Relaxed point defects in RhGeTe (Pbca)

Each is one defect in a periodic cell, named by the atoms that it adds and removes. Nearby atoms may have rearranged, and its site needn't be the most stable one. Unless it was free, the lattice is the bulk crystal's, which may come from another functional.

Rh in place of one Te atom (Ge32Rh33Te31, charge +1), relaxed in r2SCAN:
96
Lattice="0 -12.846 0 0 -6.423 11.6115 -12.7806 -6.423 0" pbc="T T T"
Ge -11.804 -8.001 0.713
Ge -10.572 -17.561 0.8
Ge -11.783 -14.331 0.802
Ge -5.385 -14.329 0.8
Ge -10.591 -11.114 0.787
Ge -4.182 -11.126 0.807
Ge -5.388 -7.916 0.805
Ge -4.175 -4.715 0.805
Rh -12.751 -18.573 1.278
Rh -9.606 -15.341 1.276
Rh -12.745 -12.12 1.285
Rh -6.365 -12.129 1.284
Rh -9.609 -8.922 1.275
Rh -3.208 -8.918 1.288
Rh -6.367 -5.709 1.287
Rh -3.211 -2.5 1.287
Te -7.118 -16.078 2.021
Te -8.838 -12.86 2.006
Te -2.441 -12.871 2.02
Te -7.125 -9.656 2.02
Te -0.725 -9.672 2.016
Te -8.84 -6.452 2.014
Te -2.431 -6.443 2.01
Te -0.731 -3.238 2.044
Te -12.034 -19.287 3.773
Te -10.307 -16.065 3.775
Te -3.926 -16.061 3.78
Te -12.032 -12.87 3.783
Te -5.642 -12.852 3.78
Te -10.324 -9.641 3.767
Te -3.917 -9.641 3.781
Te -5.641 -6.435 3.778
Rh -9.557 -18.544 4.515
Rh -6.404 -15.328 4.527
Rh -0.018 -15.333 4.53
Rh -9.564 -12.113 4.514
Rh -3.17 -12.115 4.531
Rh -6.402 -8.907 4.524
Rh -0.016 -8.925 4.536
Rh -3.165 -5.699 4.52
Ge -7.377 -17.547 4.982
Ge -8.584 -14.33 4.997
Ge -2.196 -14.337 5.002
Ge -7.377 -11.122 4.987
Ge -0.974 -11.131 5.021
Ge -8.587 -7.92 4.993
Ge -2.19 -7.918 5.003
Ge -0.986 -4.705 4.99
Ge -11.797 -20.986 6.616
Ge -10.576 -17.781 6.597
Ge -4.2 -17.776 6.604
Ge -5.401 -14.564 6.619
Ge -10.586 -11.356 6.601
Ge -4.178 -11.352 6.621
Ge -5.401 -8.135 6.614
Ge -11.805 -14.588 6.694
Rh -9.613 -19.997 7.076
Rh -12.736 -16.794 7.147
Rh -6.385 -16.779 7.078
Rh -9.607 -13.565 7.09
Rh -3.219 -13.576 7.09
Rh -12.764 -10.363 7.083
Rh -6.364 -10.349 7.08
Rh -3.219 -7.147 7.088
Te -7.137 -19.252 7.819
Te -2.469 -16.051 7.831
Te -8.896 -16.03 7.83
Te -7.131 -12.821 7.827
Te -0.746 -12.835 7.818
Te -8.856 -9.626 7.826
Te -0.751 -6.413 7.811
Te -2.452 -9.617 7.859
Te -12.059 -22.456 9.573
Te -10.36 -19.216 9.57
Te -3.939 -19.244 9.599
Te -5.664 -16.029 9.581
Te -10.342 -12.849 9.584
Te -3.933 -12.82 9.602
Te -5.664 -9.609 9.591
Rh -12.142 -16.14 9.692
Rh -9.571 -23.19 10.318
Rh -6.418 -19.98 10.318
Rh -9.622 -16.758 10.31
Rh -3.175 -16.771 10.327
Rh -6.412 -13.563 10.323
Rh -0.019 -13.557 10.316
Rh -3.172 -10.34 10.325
Rh -0.036 -7.174 10.304
Ge -0.858 -11.216 10.742
Ge -8.607 -20.97 10.797
Ge -7.413 -17.772 10.8
Ge -0.998 -17.805 10.786
Ge -8.599 -14.561 10.796
Ge -2.196 -14.559 10.811
Ge -7.399 -11.366 10.809
Ge -2.176 -8.164 10.806

Rh in place of one Te atom (Ge32Rh33Te31, charge +3, atomic moments summing to 1.8 μB), loosely relaxed in r2SCAN:
96
Lattice="0 -12.846 0 0 -6.423 11.6115 -12.7806 -6.423 0" pbc="T T T"
Ge -10.593 -17.546 0.826
Ge -11.774 -14.329 0.802
Ge -5.39 -14.34 0.809
Ge -10.564 -11.118 0.812
Ge -4.2 -11.128 0.812
Ge -11.775 -7.94 0.762
Ge -5.394 -7.912 0.809
Ge -4.2 -4.687 0.826
Rh -12.775 -18.54 1.289
Rh -9.606 -15.333 1.277
Rh -12.747 -12.112 1.286
Rh -6.374 -12.139 1.302
Rh -9.602 -8.921 1.293
Rh -3.217 -8.911 1.278
Rh -6.368 -5.706 1.287
Rh -3.213 -2.486 1.286
Te -7.13 -16.078 2.03
Te -8.849 -12.872 2.029
Te -2.453 -12.862 2.021
Te -7.118 -9.664 2.046
Te -0.731 -9.638 2.012
Te -2.451 -6.45 2.03
Te -8.841 -6.442 2.008
Te -0.728 -3.225 2.025
Te -12.02 -19.308 3.752
Te -10.315 -16.077 3.767
Te -3.928 -16.062 3.776
Te -12.035 -12.853 3.77
Te -5.637 -12.863 3.786
Te -10.32 -9.64 3.786
Te -3.935 -9.65 3.776
Te -5.648 -6.448 3.784
Rh -9.553 -18.564 4.5
Rh -6.396 -15.341 4.533
Rh -0.018 -15.332 4.532
Rh -9.56 -12.126 4.532
Rh -3.173 -12.12 4.524
Rh -6.404 -8.918 4.537
Rh -0.019 -8.91 4.495
Rh -3.176 -5.696 4.528
Ge -0.981 -11.142 4.93
Ge -7.376 -17.564 4.976
Ge -8.58 -14.345 5.002
Ge -2.191 -14.335 5.001
Ge -7.375 -11.135 5.005
Ge -8.578 -7.929 4.999
Ge -2.201 -7.926 4.992
Ge -0.999 -4.698 4.988
Ge -11.79 -21.002 6.619
Ge -10.627 -17.852 6.556
Ge -4.2 -17.796 6.609
Ge -11.847 -14.566 6.589
Ge -5.4 -14.574 6.618
Ge -10.594 -11.358 6.602
Ge -4.174 -11.345 6.622
Ge -5.39 -8.163 6.62
Rh -12.778 -16.862 7.001
Rh -9.602 -20.026 7.093
Rh -6.378 -16.804 7.07
Rh -9.639 -13.597 7.105
Rh -3.217 -13.573 7.092
Rh -12.77 -10.369 7.09
Rh -6.365 -10.373 7.096
Rh -3.216 -7.171 7.092
Te -7.126 -19.278 7.822
Te -8.928 -16.094 7.826
Te -2.479 -16.047 7.837
Te -7.14 -12.847 7.836
Te -0.729 -12.834 7.825
Te -8.834 -9.643 7.849
Te -0.776 -6.417 7.843
Te -2.414 -9.635 7.851
Rh -11.337 -15.22 8.918
Te -12.051 -22.44 9.595
Te -3.95 -19.25 9.597
Te -10.337 -19.207 9.59
Te -5.67 -16.024 9.585
Te -10.307 -12.81 9.61
Te -3.957 -12.811 9.576
Te -5.618 -9.612 9.586
Rh -9.552 -23.166 10.332
Rh -6.406 -19.991 10.317
Rh -3.206 -16.766 10.324
Rh -6.412 -13.546 10.325
Rh -0.02 -13.53 10.318
Rh -3.131 -10.339 10.338
Rh -0.017 -7.067 10.329
Rh -9.516 -16.763 10.353
Ge -8.586 -20.959 10.813
Ge -7.37 -17.788 10.82
Ge -1.033 -17.748 10.831
Ge -2.218 -14.562 10.796
Ge -7.365 -11.323 10.816
Ge -2.158 -8.119 10.828
Ge -8.547 -14.564 10.856
Ge -1.153 -11.501 10.911

Rh in place of one Te atom (Ge32Rh33Te31, charge +2, atomic moments summing to 2.6 μB), relaxed in r2SCAN:
96
Lattice="0 -12.846 0 0 -6.423 11.6115 -12.7806 -6.423 0" pbc="T T T"
Ge -11.784 -7.955 0.737
Ge -10.585 -17.542 0.823
Ge -11.78 -14.332 0.807
Ge -5.393 -14.338 0.812
Ge -10.561 -11.119 0.812
Ge -4.192 -11.127 0.815
Ge -5.395 -7.912 0.811
Ge -4.198 -4.685 0.824
Rh -12.763 -18.548 1.281
Rh -9.608 -15.327 1.281
Rh -12.749 -12.109 1.283
Rh -6.371 -12.133 1.302
Rh -9.603 -8.919 1.291
Rh -3.216 -8.909 1.282
Rh -6.367 -5.706 1.288
Rh -3.212 -2.486 1.284
Te -7.132 -16.076 2.028
Te -8.843 -12.866 2.032
Te -2.446 -12.861 2.018
Te -7.123 -9.658 2.04
Te -0.735 -9.646 2.013
Te -8.84 -6.441 2.009
Te -2.452 -6.444 2.028
Te -0.729 -3.221 2.027
Te -12.026 -19.298 3.753
Te -10.326 -16.072 3.772
Te -3.928 -16.057 3.78
Te -12.04 -12.851 3.774
Te -5.642 -12.859 3.79
Te -10.319 -9.642 3.784
Te -3.935 -9.646 3.779
Te -5.644 -6.444 3.785
Rh -9.554 -18.557 4.501
Rh -6.403 -15.335 4.53
Rh -0.016 -15.327 4.53
Rh -9.565 -12.128 4.537
Rh -3.171 -12.119 4.524
Rh -6.406 -8.917 4.534
Rh -0.027 -8.908 4.499
Rh -3.172 -5.691 4.525
Ge -7.374 -17.559 4.975
Ge -8.591 -14.349 5.008
Ge -2.191 -14.331 5.001
Ge -7.379 -11.133 5.002
Ge -0.98 -11.139 4.953
Ge -8.58 -7.923 4.994
Ge -2.206 -7.923 4.989
Ge -0.995 -4.692 4.988
Ge -11.787 -20.994 6.619
Ge -10.622 -17.839 6.561
Ge -4.191 -17.794 6.612
Ge -11.852 -14.572 6.61
Ge -5.399 -14.574 6.617
Ge -10.589 -11.359 6.611
Ge -4.171 -11.345 6.624
Ge -5.391 -8.162 6.619
Rh -12.776 -16.853 7.026
Rh -9.599 -20.014 7.084
Rh -6.366 -16.802 7.07
Rh -9.642 -13.602 7.113
Rh -3.217 -13.575 7.091
Rh -12.765 -10.362 7.087
Rh -6.363 -10.374 7.094
Rh -3.216 -7.166 7.088
Te -7.124 -19.274 7.82
Te -8.913 -16.1 7.823
Te -2.474 -16.05 7.836
Te -7.141 -12.849 7.833
Te -0.732 -12.831 7.826
Te -8.838 -9.637 7.84
Te -2.415 -9.637 7.848
Te -0.771 -6.402 7.826
Rh -11.35 -15.267 8.955
Te -12.043 -22.439 9.594
Te -3.939 -19.257 9.601
Te -10.34 -19.219 9.582
Te -5.664 -16.028 9.584
Te -10.301 -12.817 9.615
Te -3.959 -12.82 9.576
Te -5.63 -9.614 9.588
Rh -9.551 -23.168 10.332
Rh -6.407 -19.987 10.321
Rh -3.194 -16.77 10.328
Rh -6.412 -13.55 10.325
Rh -0.025 -13.531 10.321
Rh -3.143 -10.343 10.33
Rh -0.017 -7.087 10.309
Rh -9.529 -16.772 10.351
Ge -8.594 -20.961 10.811
Ge -7.373 -17.787 10.821
Ge -1.017 -17.761 10.814
Ge -8.554 -14.566 10.849
Ge -2.219 -14.565 10.798
Ge -7.371 -11.331 10.814
Ge -2.154 -8.135 10.82
Ge -1.148 -11.492 10.901

Ge in place of one Rh atom (Ge33Rh31Te32, charge +1), loosely relaxed in r2SCAN:
96
Lattice="0 -12.846 0 0 -6.423 11.6115 -12.7806 -6.423 0" pbc="T T T"
Ge -11.789 -8.106 0.713
Ge -10.395 -17.535 0.817
Ge -11.808 -14.343 0.833
Ge -5.412 -14.339 0.801
Ge -10.569 -11.155 0.813
Ge -4.192 -11.097 0.793
Ge -5.412 -7.902 0.8
Ge -4.202 -4.699 0.801
Ge -12.709 -18.602 1.078
Rh -9.606 -15.324 1.296
Rh -12.767 -12.127 1.294
Rh -6.36 -12.125 1.287
Rh -9.607 -8.941 1.276
Rh -3.24 -8.884 1.281
Rh -6.382 -5.697 1.281
Rh -3.23 -2.476 1.263
Te -7.134 -16.064 2.033
Te -8.824 -12.857 2.032
Te -2.49 -12.881 2.034
Te -7.134 -9.655 2.032
Te -2.46 -6.427 2.019
Te -0.753 -3.23 2.028
Te -0.802 -9.556 2.107
Te -8.851 -6.466 2.061
Te -10.343 -16.066 3.798
Te -3.945 -16.06 3.775
Te -12.031 -12.85 3.798
Te -5.64 -12.848 3.788
Te -10.329 -9.642 3.785
Te -3.948 -9.63 3.784
Te -5.649 -6.428 3.777
Te -12.007 -19.31 3.976
Rh -0.036 -15.355 4.517
Rh -6.409 -15.319 4.527
Rh -9.561 -12.11 4.528
Rh -3.157 -12.103 4.519
Rh -6.416 -8.897 4.53
Rh -3.174 -5.69 4.516
Rh -9.553 -18.527 4.583
Rh -0.038 -8.886 4.561
Ge -7.37 -17.539 5.002
Ge -8.591 -14.334 4.996
Ge -2.205 -14.343 4.992
Ge -7.381 -11.115 4.988
Ge -0.973 -11.114 5.007
Ge -8.585 -7.907 5.02
Ge -2.218 -7.908 4.996
Ge -0.99 -4.707 4.995
Ge -11.792 -20.975 6.617
Ge -4.192 -17.771 6.605
Ge -11.774 -14.568 6.636
Ge -5.397 -14.557 6.615
Ge -10.582 -11.354 6.615
Ge -4.186 -11.347 6.608
Ge -5.405 -8.135 6.618
Ge -10.567 -17.768 6.658
Rh -9.598 -19.998 7.115
Rh -12.75 -16.775 7.117
Rh -6.361 -16.774 7.084
Rh -9.603 -13.569 7.09
Rh -3.215 -13.563 7.077
Rh -12.755 -10.365 7.086
Rh -6.366 -10.359 7.079
Rh -3.225 -7.143 7.085
Te -7.132 -19.246 7.831
Te -8.831 -16.042 7.841
Te -2.462 -16.042 7.805
Te -7.13 -12.83 7.82
Te -0.741 -12.83 7.838
Te -8.834 -9.632 7.823
Te -2.453 -9.623 7.826
Te -0.751 -6.398 7.803
Te -12.026 -22.453 9.576
Te -10.334 -19.259 9.605
Te -3.959 -19.248 9.579
Te -12.031 -16.071 9.604
Te -5.653 -16.031 9.583
Te -10.327 -12.84 9.585
Te -3.95 -12.828 9.576
Te -5.649 -9.611 9.577
Rh -9.55 -23.206 10.317
Rh -6.412 -19.984 10.323
Rh -9.553 -16.792 10.334
Rh -3.191 -16.768 10.286
Rh -6.415 -13.559 10.318
Rh -0.031 -13.575 10.338
Rh -3.183 -10.362 10.324
Rh -0.032 -7.162 10.281
Ge -1.03 -17.752 10.589
Ge -8.586 -20.981 10.802
Ge -7.375 -17.777 10.803
Ge -8.584 -14.576 10.8
Ge -2.224 -14.557 10.797
Ge -7.37 -11.351 10.791
Ge -1.008 -11.372 10.811
Ge -2.225 -8.149 10.767

Ge in place of one Rh atom (Ge33Rh31Te32, charge +3), loosely relaxed in r2SCAN:
96
Lattice="0 -12.846 0 0 -6.423 11.6115 -12.7806 -6.423 0" pbc="T T T"
Ge -11.755 -8.222 0.705
Ge -10.363 -17.534 0.834
Ge -11.764 -14.312 0.804
Ge -5.415 -14.342 0.799
Ge -10.552 -11.172 0.813
Ge -4.206 -11.102 0.791
Ge -5.408 -7.898 0.799
Ge -4.203 -4.695 0.801
Ge -12.7 -18.552 1.231
Rh -9.586 -15.314 1.293
Rh -12.762 -12.126 1.289
Rh -6.366 -12.129 1.289
Rh -9.583 -8.956 1.286
Rh -3.239 -8.899 1.266
Rh -6.377 -5.695 1.28
Rh -3.236 -2.481 1.281
Te -7.126 -16.067 2.034
Te -8.817 -12.86 2.04
Te -2.518 -12.884 2.044
Te -7.117 -9.66 2.031
Te -0.794 -9.541 2.037
Te -2.461 -6.43 2.016
Te -8.82 -6.475 2.056
Te -0.772 -3.254 2.062
Te -10.33 -16.066 3.787
Te -3.949 -16.061 3.786
Te -12.034 -12.854 3.793
Te -5.649 -12.852 3.791
Te -10.315 -9.66 3.791
Te -3.946 -9.629 3.777
Te -5.654 -6.428 3.779
Te -12 -19.349 3.898
Rh -9.561 -18.542 4.541
Rh -0.032 -15.357 4.535
Rh -6.409 -15.322 4.531
Rh -9.561 -12.121 4.533
Rh -3.168 -12.109 4.517
Rh -6.412 -8.899 4.526
Rh -0.028 -8.899 4.53
Rh -3.179 -5.692 4.521
Ge -7.379 -17.541 4.997
Ge -8.583 -14.335 5.004
Ge -2.215 -14.349 5.004
Ge -7.384 -11.118 4.996
Ge -1.003 -11.11 4.985
Ge -8.581 -7.915 5.011
Ge -2.216 -7.909 5
Ge -0.998 -4.721 5.009
Ge -11.791 -20.989 6.638
Ge -10.57 -17.774 6.632
Ge -4.201 -17.779 6.608
Ge -11.759 -14.587 6.613
Ge -5.403 -14.558 6.62
Ge -10.582 -11.36 6.621
Ge -4.202 -11.349 6.609
Ge -5.404 -8.138 6.617
Rh -9.602 -19.999 7.095
Rh -12.762 -16.786 7.081
Rh -6.371 -16.781 7.082
Rh -9.608 -13.577 7.096
Rh -3.223 -13.558 7.081
Rh -12.762 -10.371 7.104
Rh -6.375 -10.356 7.079
Rh -3.222 -7.149 7.096
Te -7.133 -19.251 7.825
Te -8.837 -16.048 7.835
Te -2.478 -16.032 7.801
Te -7.137 -12.828 7.825
Te -0.747 -12.83 7.828
Te -8.839 -9.628 7.823
Te -2.464 -9.63 7.825
Te -0.752 -6.416 7.837
Te -12.004 -22.417 9.58
Te -10.332 -19.243 9.59
Te -3.97 -19.241 9.582
Te -12.046 -16.041 9.591
Te -5.667 -16.029 9.574
Te -10.318 -12.827 9.607
Te -3.952 -12.812 9.576
Te -5.651 -9.604 9.573
Rh -9.547 -23.2 10.323
Rh -6.415 -19.981 10.32
Rh -9.556 -16.779 10.333
Rh -3.204 -16.751 10.291
Rh -6.407 -13.557 10.316
Rh -0.026 -13.553 10.326
Rh -3.179 -10.345 10.329
Rh -0.025 -7.105 10.405
Ge -1.056 -17.72 10.476
Ge -8.584 -20.973 10.796
Ge -7.384 -17.78 10.804
Ge -8.57 -14.573 10.804
Ge -2.227 -14.536 10.784
Ge -1.017 -11.358 10.816
Ge -7.362 -11.345 10.787
Ge -2.233 -8.127 10.805

Ge in place of one Rh atom (Ge33Rh31Te32, charge -1), loosely relaxed in r2SCAN:
96
Lattice="0 -12.846 0 0 -6.423 11.6115 -12.7806 -6.423 0" pbc="T T T"
Ge -11.803 -8.07 0.675
Ge -10.407 -17.508 0.809
Ge -11.805 -14.337 0.833
Ge -5.413 -14.333 0.801
Ge -10.571 -11.143 0.81
Ge -4.19 -11.113 0.806
Ge -5.412 -7.91 0.807
Ge -4.194 -4.704 0.802
Ge -12.68 -18.597 1.132
Rh -9.588 -15.294 1.291
Rh -12.766 -12.12 1.289
Rh -6.369 -12.117 1.288
Rh -9.617 -8.931 1.276
Rh -3.234 -8.89 1.286
Rh -6.37 -5.701 1.285
Rh -3.24 -2.483 1.265
Te -7.133 -16.062 2.032
Te -8.831 -12.845 2.036
Te -7.144 -9.65 2.033
Te -2.453 -6.427 2.019
Te -0.754 -3.211 2.015
Te -2.53 -12.883 2.064
Te -0.793 -9.565 2.106
Te -8.846 -6.451 2.052
Te -10.341 -16.056 3.792
Te -3.952 -16.066 3.775
Te -12.035 -12.839 3.798
Te -5.65 -12.844 3.79
Te -10.342 -9.628 3.779
Te -3.958 -9.634 3.787
Te -5.645 -6.428 3.776
Te -12.015 -19.29 3.984
Rh -6.415 -15.315 4.53
Rh -0.047 -15.338 4.51
Rh -9.565 -12.097 4.532
Rh -3.184 -12.099 4.541
Rh -6.423 -8.895 4.527
Rh -0.043 -8.887 4.547
Rh -3.171 -5.69 4.515
Rh -9.553 -18.52 4.578
Ge -7.37 -17.538 5.001
Ge -8.601 -14.328 4.993
Ge -2.22 -14.336 4.994
Ge -7.384 -11.112 5
Ge -0.993 -11.108 5.012
Ge -8.598 -7.905 5.017
Ge -2.224 -7.916 4.989
Ge -0.99 -4.694 4.994
Ge -11.804 -20.968 6.617
Ge -4.181 -17.771 6.607
Ge -11.772 -14.571 6.609
Ge -5.405 -14.557 6.624
Ge -4.181 -11.351 6.636
Ge -10.572 -11.341 6.624
Ge -5.41 -8.142 6.619
Ge -10.562 -17.761 6.656
Rh -9.614 -19.989 7.109
Rh -12.743 -16.771 7.104
Rh -6.355 -16.779 7.08
Rh -9.607 -13.566 7.086
Rh -3.223 -13.574 7.087
Rh -12.75 -10.359 7.089
Rh -6.358 -10.363 7.083
Rh -3.228 -7.152 7.073
Te -7.139 -19.249 7.835
Te -2.445 -16.051 7.824
Te -8.82 -16.035 7.842
Te -7.142 -12.83 7.833
Te -0.754 -12.831 7.843
Te -8.819 -9.613 7.818
Te -2.442 -9.622 7.834
Te -0.753 -6.408 7.766
Te -12.034 -22.475 9.594
Te -10.339 -19.267 9.597
Te -3.958 -19.257 9.573
Te -12.007 -16.102 9.565
Te -5.633 -16.036 9.58
Te -10.333 -12.842 9.58
Te -3.95 -12.833 9.586
Te -5.635 -9.615 9.579
Rh -0.032 -7.193 10.195
Rh -9.527 -23.204 10.321
Rh -6.413 -19.982 10.322
Rh -9.546 -16.807 10.329
Rh -3.169 -16.797 10.303
Rh -6.415 -13.568 10.326
Rh -0.033 -13.587 10.339
Rh -3.172 -10.366 10.326
Ge -1.013 -17.825 10.647
Ge -8.585 -20.984 10.794
Ge -7.368 -17.776 10.801
Ge -8.589 -14.583 10.803
Ge -2.218 -14.578 10.8
Ge -7.365 -11.356 10.794
Ge -0.988 -11.367 10.797
Ge -2.211 -8.149 10.771

Ge in place of one Rh atom (Ge33Rh31Te32, charge +2, atomic moments summing to 0.8 μB), relaxed in r2SCAN:
96
Lattice="0 -12.846 0 0 -6.423 11.6115 -12.7806 -6.423 0" pbc="T T T"
Ge -11.774 -8.154 0.719
Ge -10.379 -17.535 0.825
Ge -11.785 -14.329 0.818
Ge -5.412 -14.341 0.8
Ge -10.563 -11.163 0.812
Ge -4.199 -11.101 0.794
Ge -5.411 -7.901 0.8
Ge -4.205 -4.698 0.8
Ge -12.703 -18.586 1.139
Rh -9.594 -15.321 1.295
Rh -12.765 -12.129 1.29
Rh -6.363 -12.128 1.287
Rh -9.597 -8.948 1.28
Rh -3.239 -8.892 1.275
Rh -6.382 -5.698 1.278
Rh -3.232 -2.481 1.273
Te -7.126 -16.067 2.033
Te -8.821 -12.858 2.035
Te -2.503 -12.885 2.037
Te -7.128 -9.659 2.03
Te -2.463 -6.426 2.017
Te -0.762 -3.246 2.045
Te -0.797 -9.543 2.075
Te -8.837 -6.472 2.061
Te -10.336 -16.062 3.793
Te -3.951 -16.061 3.781
Te -12.03 -12.852 3.795
Te -5.645 -12.85 3.788
Te -10.319 -9.649 3.788
Te -3.947 -9.633 3.782
Te -5.653 -6.425 3.777
Te -12.002 -19.331 3.941
Rh -0.032 -15.356 4.527
Rh -6.412 -15.319 4.529
Rh -9.56 -12.115 4.53
Rh -3.161 -12.11 4.518
Rh -6.414 -8.897 4.526
Rh -0.033 -8.892 4.546
Rh -3.177 -5.689 4.519
Rh -9.557 -18.532 4.562
Ge -7.375 -17.538 4.999
Ge -8.588 -14.333 5.001
Ge -2.209 -14.349 4.999
Ge -7.381 -11.116 4.992
Ge -0.988 -11.113 4.995
Ge -8.582 -7.909 5.016
Ge -2.218 -7.908 4.997
Ge -0.993 -4.715 5.001
Ge -11.79 -20.981 6.629
Ge -10.569 -17.769 6.646
Ge -4.197 -17.773 6.607
Ge -11.769 -14.575 6.627
Ge -5.402 -14.558 6.617
Ge -10.58 -11.357 6.617
Ge -4.194 -11.351 6.608
Ge -5.405 -8.137 6.616
Rh -9.599 -19.996 7.105
Rh -12.759 -16.78 7.098
Rh -6.367 -16.777 7.082
Rh -9.606 -13.573 7.093
Rh -3.22 -13.564 7.079
Rh -12.757 -10.369 7.093
Rh -6.368 -10.359 7.078
Rh -3.224 -7.145 7.089
Te -7.131 -19.248 7.828
Te -8.833 -16.044 7.839
Te -2.466 -16.039 7.806
Te -7.135 -12.829 7.822
Te -0.745 -12.832 7.834
Te -8.832 -9.628 7.822
Te -2.463 -9.626 7.826
Te -0.752 -6.407 7.821
Te -12.019 -22.435 9.577
Te -10.332 -19.253 9.598
Te -3.962 -19.244 9.58
Te -12.038 -16.053 9.596
Te -5.662 -16.031 9.577
Te -10.32 -12.834 9.596
Te -3.951 -12.82 9.576
Te -5.649 -9.608 9.573
Rh -9.55 -23.201 10.318
Rh -6.412 -19.984 10.321
Rh -9.555 -16.785 10.333
Rh -3.201 -16.758 10.292
Rh -6.411 -13.558 10.316
Rh -0.027 -13.564 10.333
Rh -3.181 -10.354 10.328
Rh -0.029 -7.133 10.34
Ge -1.044 -17.732 10.549
Ge -8.583 -20.978 10.799
Ge -7.38 -17.78 10.803
Ge -8.576 -14.575 10.802
Ge -2.225 -14.545 10.792
Ge -1.012 -11.364 10.813
Ge -7.367 -11.347 10.787
Ge -2.229 -8.14 10.785

Ge in place of one Te atom (Ge33Rh32Te31, charge +2), loosely relaxed in r2SCAN:
96
Lattice="0 -12.846 0 0 -6.423 11.6115 -12.7806 -6.423 0" pbc="T T T"
Ge -10.57 -17.545 0.808
Ge -11.786 -14.349 0.806
Ge -5.395 -14.336 0.807
Ge -10.571 -11.107 0.811
Ge -4.188 -11.137 0.816
Ge -11.754 -7.956 0.766
Ge -5.385 -7.901 0.806
Ge -4.197 -4.691 0.826
Rh -12.746 -18.558 1.27
Rh -9.608 -15.332 1.28
Rh -12.755 -12.123 1.285
Rh -6.381 -12.124 1.291
Rh -9.576 -8.916 1.288
Rh -3.212 -8.924 1.279
Rh -6.364 -5.703 1.29
Rh -3.207 -2.497 1.279
Te -7.131 -16.075 2.023
Te -8.845 -12.864 2.012
Te -2.441 -12.87 2.013
Te -7.109 -9.65 2.03
Te -0.734 -9.666 2.033
Te -2.452 -6.459 2.028
Te -8.827 -6.435 2.019
Te -0.725 -3.24 2.023
Te -12.022 -19.283 3.767
Te -10.311 -16.061 3.779
Te -3.918 -16.061 3.78
Te -12.031 -12.855 3.774
Te -5.638 -12.854 3.782
Te -10.304 -9.634 3.777
Te -3.925 -9.637 3.782
Te -5.64 -6.431 3.788
Rh -9.554 -18.537 4.521
Rh -6.397 -15.325 4.525
Rh -0.008 -15.326 4.524
Rh -9.555 -12.111 4.515
Rh -3.163 -12.114 4.519
Rh -6.398 -8.902 4.532
Rh -0.004 -8.909 4.535
Rh -3.162 -5.692 4.528
Ge -7.373 -17.54 4.987
Ge -8.58 -14.334 4.993
Ge -2.187 -14.333 4.999
Ge -7.373 -11.117 4.99
Ge -0.982 -11.125 4.994
Ge -8.575 -7.906 4.999
Ge -2.19 -7.92 5.008
Ge -0.986 -4.694 4.992
Ge -11.78 -20.986 6.616
Ge -10.568 -17.783 6.614
Ge -4.192 -17.786 6.61
Ge -5.395 -14.557 6.61
Ge -11.784 -14.545 6.605
Ge -10.57 -11.333 6.596
Ge -4.171 -11.345 6.61
Ge -5.388 -8.142 6.62
Rh -9.599 -19.997 7.089
Rh -12.728 -16.783 7.12
Rh -6.367 -16.777 7.081
Rh -9.602 -13.556 7.077
Rh -3.212 -13.572 7.083
Rh -12.758 -10.355 7.082
Rh -6.352 -10.359 7.086
Rh -3.208 -7.153 7.095
Te -7.13 -19.255 7.822
Te -2.472 -16.053 7.836
Te -8.867 -16.031 7.835
Te -7.126 -12.826 7.819
Te -0.736 -12.828 7.818
Te -8.839 -9.622 7.833
Te -2.425 -9.627 7.843
Te -0.739 -6.407 7.831
Ge -11.933 -15.769 9.249
Te -12.04 -22.456 9.588
Te -3.929 -19.269 9.604
Te -10.363 -19.205 9.584
Te -5.683 -16.02 9.584
Te -10.311 -12.815 9.583
Te -3.954 -12.839 9.569
Te -5.646 -9.616 9.585
Rh -9.563 -23.187 10.325
Rh -6.421 -19.982 10.32
Rh -3.191 -16.792 10.327
Rh -9.627 -16.711 10.334
Rh -12.756 -13.614 10.298
Rh -0.037 -13.56 10.321
Rh -6.408 -13.549 10.321
Rh -3.166 -10.362 10.324
Ge -8.612 -20.969 10.797
Ge -7.403 -17.788 10.803
Ge -0.986 -17.794 10.797
Ge -2.221 -14.589 10.794
Ge -8.588 -14.527 10.815
Ge -7.39 -11.346 10.812
Ge -2.151 -8.171 10.804
Ge -1.192 -11.548 10.909
